Relaxed structures: Cmcm Pd3Te2(010) on Ia-3 La2O3(110)

6 cells of Pd3Te2(010) on 2 of La2O3(110), with [100] along [001]; the film is strained by +0.6% and −2.5% in the plane and +1.3% along its normal. The learned potential PET-MAD placed the film on the substrate, for up to three pairs of terminations. DFT then relaxed up to 6 Å on each side of the interface, with the rest of the substrate held and the rest of the film rigid, and the same atoms of each slab alone.

The interface (80 La, 120 O, 72 Pd and 48 Te atoms), relaxed in r2SCAN+rVV10:
320
Lattice="6.5441 9.2548 0 -13.0883 9.2548 0 0 0 44.8" pbc="T T F"
La 1.867 5.608 6.791
O -7.515 10.188 6.841
O 2.301 10.188 6.841
La -1.405 14.863 6.791
O -3.95 8.563 6.887
O 5.866 8.563 6.887
O -5.606 5.542 6.974
La -1.835 7.83 6.998
La -8.379 12.456 7.031
La 1.437 12.456 7.031
O -8.879 14.797 6.974
La -5.107 17.085 6.998
O -0.43 5.976 7.081
O -3.702 15.231 7.081
O 2.182 3.456 7.194
La -5.23 10.528 7.193
La 4.586 10.528 7.193
O -1.09 12.711 7.194
O -2.876 3.511 7.288
O -6.148 12.766 7.288
O -10.645 9.176 8.507
O -0.828 9.176 8.507
La -5.065 7.072 8.589
La 4.751 7.072 8.589
O -7.581 6.875 8.671
O 2.235 6.875 8.671
O -0.577 2.401 8.816
La -1.573 4.601 8.812
O -3.849 11.656 8.816
La -4.845 13.856 8.812
O -2.661 6.83 8.912
La -8.212 9.248 8.863
La 1.604 9.248 8.863
O -5.933 16.084 8.912
La -11.321 11.447 9.124
La -1.505 11.446 9.124
O -8.82 11.604 9.143
O 0.996 11.604 9.143
O -5.814 9.372 9.159
O 4.002 9.372 9.159
O -2.71 3.474 10.735
O -5.479 5.976 10.724
La -1.453 7.955 10.702
O -5.982 12.729 10.735
O -8.751 15.23 10.724
La -4.725 17.21 10.702
O -0.543 5.659 10.845
O -3.815 14.914 10.845
La -1.475 1.429 10.9
La -7.994 6.041 10.901
La 1.822 6.041 10.901
La -4.747 10.683 10.9
O 2.224 3.686 10.973
O -8.95 8.359 11.037
O 0.866 8.359 11.037
O -1.048 12.94 10.973
La -5.077 3.617 11.11
O -12.203 10.138 11.052
O -2.386 10.138 11.052
La -8.349 12.872 11.11
O -5.649 9.246 12.581
O 4.167 9.246 12.581
La -1.823 4.759 12.653
O -2.488 7.166 12.671
La -5.095 14.014 12.653
O -5.76 16.421 12.671
O -9.032 11.274 12.792
O 0.784 11.274 12.792
La 1.636 2.314 12.882
La -4.908 6.941 12.882
La 4.908 6.941 12.882
La -1.636 11.569 12.882
O -0.784 2.609 12.971
O -4.056 11.863 12.971
O -7.328 6.716 13.092
O 2.488 6.716 13.092
La -7.994 9.123 13.11
La 1.822 9.123 13.11
O -4.167 4.636 13.182
O -7.439 13.891 13.182
La -1.45 1.025 14.657
O 2.377 3.726 14.728
O -0.895 5.52 14.743
La -4.722 10.28 14.657
O -0.895 12.981 14.728
O -4.167 14.775 14.743
O -12.047 10.208 14.818
O -2.231 10.208 14.818
La -1.822 7.834 14.885
La -8.367 12.462 14.885
La 1.45 12.462 14.885
La -5.095 17.089 14.885
O -4.313 7.937 15.028
O 5.503 7.937 15.028
O -9.265 8.241 14.953
O 0.551 8.241 14.953
O -7.095 10.424 15.043
O 2.721 10.424 15.043
La -8.367 5.916 15.114
La 1.45 5.916 15.114
O -4.056 4.558 16.589
O -7.328 13.812 16.589
O -1.041 2.271 16.678
La 1.45 2.446 16.661
O -4.313 11.525 16.678
La -1.822 11.7 16.661
O -7.095 7.071 16.799
O 2.721 7.071 16.799
La -1.636 4.627 16.889
La -8.18 9.255 16.889
La 1.636 9.255 16.889
La -4.908 13.882 16.889
O -9.265 11.438 16.979
O 0.551 11.438 16.979
La -4.722 6.809 17.117
O -2.231 6.984 17.1
La -7.994 16.064 17.117
O -5.503 16.239 17.1
O 0.784 4.697 17.189
O -2.488 13.952 17.189
La -4.722 3.339 18.664
O -9.265 8.085 18.735
O 0.551 8.085 18.735
O -12.047 10.572 18.75
O -2.231 10.572 18.75
La -7.994 12.594 18.664
O -7.095 10.269 18.825
O 2.721 10.269 18.825
La -1.45 1.42 18.893
La -7.994 6.048 18.893
La 1.822 6.048 18.893
La -4.722 10.675 18.893
O -2.377 3.735 19.036
O -4.314 8.302 18.961
O 5.503 8.302 18.961
O -5.649 12.99 19.036
O -5.649 5.528 19.05
La -11.639 8.23 19.121
La -1.822 8.23 19.121
O -8.921 14.783 19.05
O 0.909 4.629 20.598
O -2.4 13.856 20.587
La -8.365 9.406 20.66
La 1.431 9.381 20.673
O -9.008 11.819 20.708
O 0.76 11.789 20.666
O -2.502 6.668 20.843
O -5.77 15.883 20.799
La 4.896 6.922 20.892
La -4.902 6.99 20.918
La -1.649 11.527 20.912
La -11.441 11.58 20.893
O 2.491 7.239 20.968
O -7.337 7.254 20.99
O -0.767 2.109 21.074
La -1.424 4.531 21.069
La -4.725 13.722 21.109
O -0.915 9.23 21.189
O -10.714 9.277 21.22
O -4.077 11.301 21.151
La -7.99 5.655 22.661
La 1.856 5.684 22.709
O -7.41 10.148 22.743
O 2.353 10.211 22.749
O -5.522 5.627 22.816
O 5.582 8.35 22.753
O -8.786 14.839 22.847
O -2.688 3.649 22.92
O -4.172 8.313 22.883
La 1.476 12.529 22.857
La -5.166 17.077 22.925
La -1.818 7.853 23.026
La -8.347 12.475 22.96
O -1.017 12.591 23.017
O -5.936 12.866 23.046
O -3.819 15.081 23.02
La -1.815 1.296 23.101
O 2.268 3.27 23.075
O -0.543 5.792 23.074
La -5.046 10.552 23.309
O 2.276 7.171 24.44
O -0.777 9.507 24.371
O -0.423 2.498 24.558
O -10.696 9.131 24.646
La -1.561 4.553 24.725
O -7.618 6.798 24.712
La -5.1 7.019 24.714
La 4.676 7.173 24.669
La -8.248 9.135 24.705
O -6.161 15.84 24.738
La 1.642 9.351 24.833
La -4.855 14.001 24.777
O -2.806 6.527 24.926
O -3.696 11.859 24.851
La -11.271 11.311 25.004
O -8.882 11.444 25.013
O 1.06 11.793 25.049
O -5.889 9.18 25.069
O 4.04 9.427 25.141
La -1.352 11.557 25.053
Pd -8.564 6.289 26.638
Pd -2.137 1.572 26.758
Pd -10.853 7.939 26.8
Pd -4.479 3.215 26.853
Pd -2.301 6.216 27.188
Pd -6.295 9.315 27.207
Pd -8.643 11.029 27.209
Pd -4.189 12.246 27.227
Pd 0.093 4.502 27.516
Pd 2.302 7.68 27.584
Pd 0.002 9.387 27.649
Pd -6.466 13.993 27.565
Te -6.588 4.753 27.805
Te -13.012 9.313 27.838
Te -8.613 15.47 28.023
Te -4.339 7.707 28.101
Te -10.837 12.389 28.113
Te -4.071 14.807 28.149
Te -2.279 3.762 28.24
Te -8.663 8.574 28.207
Te -2.12 10.82 28.218
Te -0.049 6.918 28.336
Te 2.369 10.168 28.338
Te -6.416 11.588 28.428
Pd -4.344 5.269 29.245
Pd -6.629 7.035 29.276
Pd 4.445 8.62 29.334
Pd -10.77 9.945 29.256
Pd 0.244 11.715 29.303
Pd -6.276 16.272 29.294
Pd -0.052 2.295 29.354
Pd 2.151 5.497 29.419
Pd -2.088 8.38 29.404
Pd -4.41 10.045 29.405
Pd -8.561 13.092 29.387
Pd -2.165 13.235 29.355
Pd -2.133 3.834 30.921
Pd -8.67 8.499 30.913
Pd -4.254 14.742 30.869
Pd 0.066 6.939 30.985
Pd 2.271 10.079 30.994
Pd -6.463 11.608 31.034
Te -1.534 1.155 31.399
Te -4.863 3.516 31.407
Te 0.621 4.244 31.405
Te -8.096 5.809 31.383
Te -2.676 6.551 31.401
Te 2.826 7.362 31.387
Te -11.374 8.149 31.352
Te -5.956 8.869 31.414
Te -0.456 9.662 31.413
Te -9.197 11.21 31.397
Te -3.734 12.002 31.428
Te -6.992 14.328 31.386
Pd -5.387 6.195 31.84
Pd -3.207 9.27 31.898
Pd -11.915 10.82 31.863
Pd -1.014 12.358 31.875
Pd -9.73 13.918 31.887
Pd -7.539 16.985 31.866
Pd -0.909 3.029 33.481
Pd -3.303 4.738 33.481
Pd 1.273 6.114 33.481
Pd -7.453 7.656 33.481
Pd -1.122 7.823 33.481
Pd 3.454 9.199 33.481
Pd -9.847 9.365 33.481
Pd -5.272 10.741 33.481
Pd 1.06 10.908 33.481
Pd -7.666 12.45 33.481
Pd -3.09 13.826 33.481
Pd -5.484 15.535 33.481
Te -5.382 6.192 34.52
Te -3.2 9.277 34.52
Te -11.926 10.819 34.52
Te -1.019 12.362 34.52
Te -9.744 13.904 34.52
Te -7.563 16.989 34.52
Te -3.199 2.342 34.703
Te -1.018 5.427 34.703
Te -9.743 6.97 34.703
Te 1.164 8.512 34.703
Te -7.562 10.055 34.703
Te -5.38 13.14 34.703
Pd -1.165 0.896 35.769
Pd -5.244 3.783 35.77
Pd 1.016 3.981 35.769
Pd -7.709 5.524 35.769
Pd -3.062 6.867 35.77
Pd 3.197 7.066 35.769
Pd -11.788 8.41 35.77
Pd -5.528 8.609 35.769
Pd -0.881 9.952 35.77
Pd -9.607 11.495 35.77
Pd -3.347 11.694 35.769
Pd -7.425 14.58 35.77
Pd -3.201 2.337 37.317
Pd -1.019 5.422 37.317
Pd -9.745 6.965 37.317
Pd 1.162 8.507 37.317
Pd -7.564 10.05 37.317
Pd -5.382 13.135 37.317
Te -0.456 2.714 37.901
Te -3.76 5.05 37.901
Te 1.725 5.799 37.901
Te -7 7.341 37.901
Te -1.579 8.135 37.901
Te 3.906 8.884 37.901
Te -10.305 9.678 37.901
Te -4.819 10.426 37.901
Te 0.602 11.22 37.901
Te -8.123 12.763 37.901
Te -2.638 13.511 37.901
Te -5.942 15.848 37.901
Pd -6.474 4.654 38.056
Pd -4.292 7.739 38.056
Pd -13.018 9.281 38.056
Pd -2.111 10.824 38.056
Pd -10.836 12.366 38.056
Pd -8.655 15.451 38.056

The strained slab of Cmcm Pd3Te2(010) alone (72 Pd and 48 Te atoms), relaxed in r2SCAN+rVV10:
120
Lattice="6.5441 9.2548 0 -13.0883 9.2548 0 0 0 24" pbc="T T F"
Pd -2.027 1.505 6.687
Pd -4.393 3.181 6.688
Pd 0.155 4.591 6.687
Pd -8.573 6.13 6.687
Pd -2.213 6.263 6.687
Pd 2.333 7.674 6.686
Pd -10.939 7.806 6.686
Pd -6.389 9.217 6.687
Pd -0.034 9.347 6.687
Pd -8.757 10.891 6.687
Pd -4.208 12.304 6.687
Pd -6.577 13.977 6.688
Te -6.484 4.655 7.198
Te -4.303 7.74 7.198
Te -13.028 9.283 7.198
Te -2.122 10.825 7.198
Te -10.846 12.367 7.198
Te -8.666 15.453 7.198
Te -2.119 3.885 7.621
Te 0.06 6.969 7.622
Te -8.664 8.511 7.617
Te 2.241 10.054 7.617
Te -6.482 11.597 7.619
Te -4.303 14.683 7.621
Pd 0 2.383 8.626
Pd -4.243 5.386 8.625
Pd 2.183 5.467 8.626
Pd -6.547 7.012 8.626
Pd -2.061 8.47 8.626
Pd 4.359 8.555 8.626
Pd -10.785 10.011 8.626
Pd -4.364 10.097 8.626
Pd 0.121 11.555 8.625
Pd -8.603 13.095 8.626
Pd -2.183 13.181 8.627
Pd -6.425 16.184 8.626
Pd -2.121 3.886 10.26
Pd 0.06 6.97 10.261
Pd -8.666 8.512 10.258
Pd 2.241 10.054 10.257
Pd -6.484 11.598 10.259
Pd -4.303 14.682 10.261
Te -1.555 1.169 10.652
Te -4.869 3.515 10.65
Te 0.627 4.254 10.652
Te -8.099 5.797 10.652
Te -2.689 6.601 10.652
Te 2.808 7.339 10.652
Te -11.414 8.143 10.651
Te -5.918 8.882 10.651
Te -0.507 9.686 10.651
Te -9.232 11.227 10.651
Te -3.736 11.966 10.652
Te -7.051 14.313 10.651
Pd -5.395 6.198 11.148
Pd -3.213 9.283 11.148
Pd -11.938 10.825 11.148
Pd -1.031 12.368 11.148
Pd -9.756 13.91 11.148
Pd -7.576 16.996 11.148
Pd -0.924 3.033 12.758
Pd -3.319 4.742 12.758
Pd 1.257 6.118 12.758
Pd -7.469 7.66 12.758
Pd -1.137 7.826 12.758
Pd 3.438 9.203 12.758
Pd -9.863 9.369 12.758
Pd -5.287 10.745 12.758
Pd 1.044 10.912 12.758
Pd -7.681 12.454 12.758
Pd -3.106 13.83 12.758
Pd -5.5 15.539 12.758
Te -5.397 6.196 13.797
Te -3.216 9.28 13.797
Te -11.941 10.823 13.797
Te -1.035 12.365 13.797
Te -9.76 13.908 13.797
Te -7.579 16.993 13.797
Te -3.215 2.346 13.98
Te -1.033 5.431 13.98
Te -9.759 6.973 13.98
Te 1.148 8.516 13.98
Te -7.577 10.058 13.98
Te -5.396 13.143 13.98
Pd -1.181 0.9 15.046
Pd -5.259 3.786 15.047
Pd 1 3.985 15.046
Pd -7.725 5.527 15.046
Pd -3.078 6.871 15.047
Pd 3.182 7.07 15.046
Pd -11.804 8.414 15.047
Pd -5.544 8.612 15.046
Pd -0.897 9.956 15.047
Pd -9.622 11.498 15.047
Pd -3.362 11.697 15.046
Pd -7.441 14.583 15.047
Pd -3.216 2.341 16.594
Pd -1.035 5.426 16.594
Pd -9.761 6.968 16.594
Pd 1.146 8.511 16.594
Pd -7.579 10.053 16.594
Pd -5.398 13.138 16.594
Te -0.472 2.717 17.178
Te -3.776 5.054 17.178
Te 1.709 5.802 17.178
Te -7.016 7.345 17.178
Te -1.595 8.139 17.178
Te 3.891 8.887 17.178
Te -10.32 9.681 17.178
Te -4.835 10.43 17.178
Te 0.587 11.224 17.178
Te -8.139 12.766 17.178
Te -2.653 13.515 17.178
Te -5.957 15.851 17.178
Pd -6.489 4.657 17.333
Pd -4.308 7.742 17.333
Pd -13.034 9.285 17.333
Pd -2.127 10.827 17.333
Pd -10.852 12.37 17.333
Pd -8.671 15.455 17.333

The interface (80 La, 120 O, 72 Pd and 48 Te atoms), relaxed in r2SCAN+rVV10:
320
Lattice="6.5441 9.2548 0 -13.0883 9.2548 0 0 0 44.8" pbc="T T F"
O 0.89 4.561 6.793
La -8.377 9.527 6.849
La 1.439 9.527 6.849
O -2.382 13.815 6.793
O -8.988 11.761 6.861
O 0.828 11.761 6.861
O -2.701 6.402 6.993
O -5.974 15.656 6.993
La 1.665 2.4 7.081
La -4.869 6.988 7.054
O -7.165 7.501 7.073
O 2.652 7.501 7.073
La -1.607 11.655 7.081
La -8.14 16.243 7.054
La -1.365 4.477 7.24
La -4.638 13.732 7.24
O -0.659 2.122 7.33
O -3.931 11.377 7.33
O -10.521 9.3 7.404
O -0.705 9.3 7.404
La -8 5.77 8.57
La 1.816 5.771 8.57
O -4.188 8.332 8.736
O 5.628 8.331 8.736
O -5.491 5.663 8.777
O -7.461 10.192 8.823
O 2.355 10.192 8.823
O -8.764 14.918 8.777
La -1.796 7.83 8.86
La -5.069 17.084 8.86
La -8.335 12.527 8.956
La 1.481 12.527 8.956
O 2.262 3.368 9.101
O -2.686 3.611 9.052
O -0.551 5.779 9.053
O -1.01 12.623 9.101
O -5.958 12.866 9.052
O -3.823 15.034 9.053
La -1.785 1.32 9.167
La -5.057 10.575 9.167
O -7.58 6.903 10.716
O 2.236 6.903 10.716
La -5.093 7.082 10.748
La 4.723 7.082 10.748
O -10.604 9.168 10.651
O -0.788 9.168 10.651
O -0.532 2.456 10.874
O -3.804 11.711 10.874
La -1.616 4.638 10.954
O -2.722 6.813 11.004
La -8.191 9.261 10.954
La 1.626 9.261 10.954
La -4.888 13.893 10.954
O -5.994 16.067 11.004
O -5.745 9.308 11.247
O 4.071 9.308 11.247
La -11.262 11.44 11.164
La -1.446 11.44 11.164
O -8.776 11.613 11.164
O 1.04 11.613 11.164
La -11.266 7.966 12.705
La -1.45 7.966 12.705
O -2.721 3.458 12.776
O -5.503 5.945 12.791
O -5.993 12.713 12.776
O -8.775 15.2 12.791
La -1.45 1.42 12.934
O -0.551 5.642 12.866
La -7.994 6.048 12.934
La 1.822 6.048 12.934
La -4.722 10.675 12.934
O -3.823 14.896 12.866
O 2.231 3.675 13.002
O -1.041 12.929 13.002
O -8.921 8.362 13.076
O 0.895 8.362 13.076
O -12.193 10.156 13.091
O -2.377 10.156 13.091
La -5.095 3.602 13.162
La -8.367 12.857 13.162
O -5.649 9.246 14.637
O 4.167 9.246 14.637
La -1.823 4.759 14.709
O -2.488 7.166 14.727
La -5.095 14.014 14.709
O -5.76 16.421 14.727
O -9.032 11.274 14.848
O 0.784 11.274 14.848
La 1.636 2.314 14.937
La -4.908 6.941 14.937
La 4.908 6.941 14.937
La -1.636 11.569 14.937
O -0.784 2.609 15.027
O -4.056 11.863 15.027
O -7.328 6.716 15.148
O 2.488 6.716 15.148
O -4.167 4.636 15.238
La -7.994 9.123 15.166
La 1.822 9.123 15.166
O -7.439 13.891 15.238
La -1.45 1.025 16.713
La -4.722 10.28 16.713
O 2.377 3.726 16.784
O -0.895 5.52 16.798
O -0.895 12.981 16.784
O -4.167 14.775 16.798
La -1.822 7.834 16.941
O -12.047 10.208 16.873
O -2.231 10.208 16.873
La -8.367 12.462 16.941
La 1.45 12.462 16.941
La -5.095 17.089 16.941
O -9.265 8.241 17.009
O 0.551 8.241 17.009
O -4.313 7.937 17.084
O 5.503 7.937 17.084
O -7.095 10.424 17.099
O 2.721 10.424 17.099
La -8.367 5.916 17.169
La 1.45 5.916 17.169
O -4.056 4.558 18.645
O -7.328 13.812 18.645
O -1.041 2.271 18.734
La 1.45 2.446 18.716
O -4.313 11.525 18.734
La -1.822 11.7 18.716
La -1.636 4.627 18.945
O -7.095 7.071 18.855
O 2.721 7.071 18.855
La -8.18 9.255 18.945
La 1.636 9.255 18.945
La -4.908 13.882 18.945
O -9.265 11.438 19.034
O 0.551 11.438 19.034
O 0.784 4.697 19.245
La -4.722 6.809 19.173
O -2.231 6.984 19.155
O -2.488 13.952 19.245
La -7.994 16.064 19.173
O -5.503 16.239 19.155
La -7.969 12.612 20.732
La 1.821 12.593 20.701
O -9.274 8.059 20.774
O 0.55 8.11 20.817
O -12.07 10.538 20.773
La -1.472 1.416 20.94
La 1.849 6.071 20.946
O -7.075 10.277 20.893
O 2.712 10.252 20.904
O -2.225 10.635 20.856
La -8.001 6.017 20.964
O 5.494 8.294 20.996
O -4.305 8.352 20.954
La -4.705 10.725 20.978
O -2.381 3.757 21.079
O -5.661 5.522 21.093
La -1.828 8.286 21.142
O -5.612 13.05 21.141
O -8.916 14.793 21.107
La -5.127 17.466 21.132
O 1.001 4.616 22.659
La -8.382 9.336 22.69
O -9.054 11.755 22.693
O 0.766 11.784 22.694
O -2.501 6.706 22.819
La 1.464 9.379 22.793
O -2.346 13.914 22.797
La 1.613 2.303 22.902
La -4.927 6.995 22.935
O -5.764 15.931 22.914
La 4.88 6.972 23.022
O -7.34 7.224 23.029
O -0.786 2.188 23.109
La -1.381 4.602 23.131
O 2.478 7.236 23.073
La -1.647 11.587 23.069
O -10.708 9.269 23.181
O -4.08 11.405 23.238
O -0.889 9.28 23.315
La -4.736 13.783 23.339
O -4.077 8.578 24.446
O 5.757 8.651 24.464
La 1.798 5.589 24.707
La 1.56 12.609 24.745
O -8.866 14.663 24.719
O -5.488 5.645 24.801
La -7.951 5.696 24.776
O -0.445 6.104 24.826
La -1.884 7.861 24.826
O -7.546 10.038 24.827
O 2.552 10.342 24.765
La -5.124 17.237 24.783
O -2.605 3.666 24.868
La -8.512 12.326 24.897
O -6.126 12.635 24.872
La -5.27 10.414 25.026
O -0.866 12.668 25.044
O -3.759 15.35 25.046
La -1.762 1.398 25.07
O 2.161 3.18 25.064
Pd -8.588 9.533 26.802
Pd -8.405 15.061 26.774
Pd -2.341 4.575 26.853
Pd -4.695 6.125 26.872
Pd -10.976 11.126 26.877
Pd -6.273 12.974 27.018
Pd 2.047 10.624 27.079
Pd -0.297 12.386 27.185
Pd -4.481 15.374 27.183
Pd -6.685 17.248 27.485
Pd -0.071 7.634 27.563
Pd -2.458 9.329 27.655
Te -0.077 3.228 27.827
Te -6.697 7.797 27.791
Te 2.2 6.219 28.021
Te -10.791 8.779 28.127
Te -2.277 14.017 28.091
Te -4.502 3.828 28.25
Te 4.26 9.419 28.15
Te -4.519 10.948 28.151
Te -8.606 11.84 28.221
Te -2.478 6.795 28.274
Te -0.11 10.085 28.376
Te -6.575 14.89 28.582
Pd 0.143 0.971 29.282
Pd -2.262 2.571 29.304
Pd 2.157 3.824 29.3
Pd -6.512 5.478 29.28
Pd -8.856 7.155 29.307
Pd -4.527 8.39 29.336
Pd -6.818 10.071 29.305
Pd -0.214 5.45 29.357
Pd 4.339 7.031 29.423
Pd 1.978 8.611 29.377
Pd -2.155 11.636 29.389
Pd -4.46 13.307 29.432
Pd -4.453 3.942 30.929
Pd -2.326 6.981 30.948
Pd -10.961 8.648 30.86
Pd -8.77 11.709 30.909
Pd -0.074 10.137 31.009
Pd -6.644 14.761 31.131
Te -1.712 4.323 31.412
Te -5.045 6.66 31.407
Te 0.439 7.4 31.373
Te -8.265 8.979 31.393
Te -2.834 9.719 31.396
Te 2.659 10.511 31.41
Te -11.503 11.306 31.36
Te -6.069 12.033 31.426
Te -0.627 12.845 31.393
Te -9.396 14.373 31.399
Te -3.881 15.187 31.41
Te -7.15 17.511 31.418
Pd -1.143 1.662 31.861
Pd 0.998 4.721 31.875
Pd -7.736 6.267 31.864
Pd 3.175 7.811 31.895
Pd -5.552 9.351 31.869
Pd -3.338 12.457 31.901
Pd -3.25 3.113 33.487
Pd -5.644 4.822 33.487
Pd -1.069 6.198 33.487
Pd -9.794 7.74 33.487
Pd -3.463 7.907 33.487
Pd 1.113 9.283 33.487
Pd -12.188 9.449 33.487
Pd -7.613 10.825 33.487
Pd -1.282 10.992 33.487
Pd -10.007 12.534 33.487
Pd -5.431 13.91 33.487
Pd -7.826 15.619 33.487
Te -1.179 1.648 34.525
Te 1.003 4.733 34.525
Te -7.723 6.276 34.525
Te 3.184 7.818 34.525
Te -5.542 9.361 34.525
Te -3.36 12.445 34.525
Te -3.359 5.511 34.709
Te -1.177 8.596 34.709
Te -9.903 10.138 34.709
Te 1.004 11.681 34.709
Te -7.721 13.223 34.709
Te -5.54 16.308 34.709
Pd 1.141 2.324 35.775
Pd -1.325 4.065 35.774
Pd 3.322 5.409 35.775
Pd -5.404 6.951 35.775
Pd 0.856 7.15 35.774
Pd 5.503 8.494 35.775
Pd -7.869 8.693 35.774
Pd -3.222 10.036 35.775
Pd 3.038 10.235 35.774
Pd -5.688 11.777 35.774
Pd -1.041 13.121 35.775
Pd -3.506 14.862 35.774
Pd -3.361 5.506 37.322
Pd -1.179 8.591 37.322
Pd -9.905 10.133 37.322
Pd 1.002 11.676 37.322
Pd -7.723 13.218 37.322
Pd -5.542 16.303 37.322
Te -2.797 2.798 37.907
Te -6.101 5.134 37.907
Te -0.616 5.883 37.907
Te -9.342 7.425 37.907
Te -3.92 8.219 37.907
Te 1.565 8.967 37.907
Te -12.646 9.761 37.907
Te -7.16 10.51 37.907
Te -1.739 11.304 37.907
Te -10.464 12.847 37.907
Te -4.979 13.595 37.907
Te -8.283 15.931 37.907
Pd -0.089 3.195 38.062
Pd 2.092 6.28 38.062
Pd -6.634 7.822 38.062
Pd 4.273 9.365 38.062
Pd -4.452 10.907 38.062
Pd -2.271 13.992 38.062
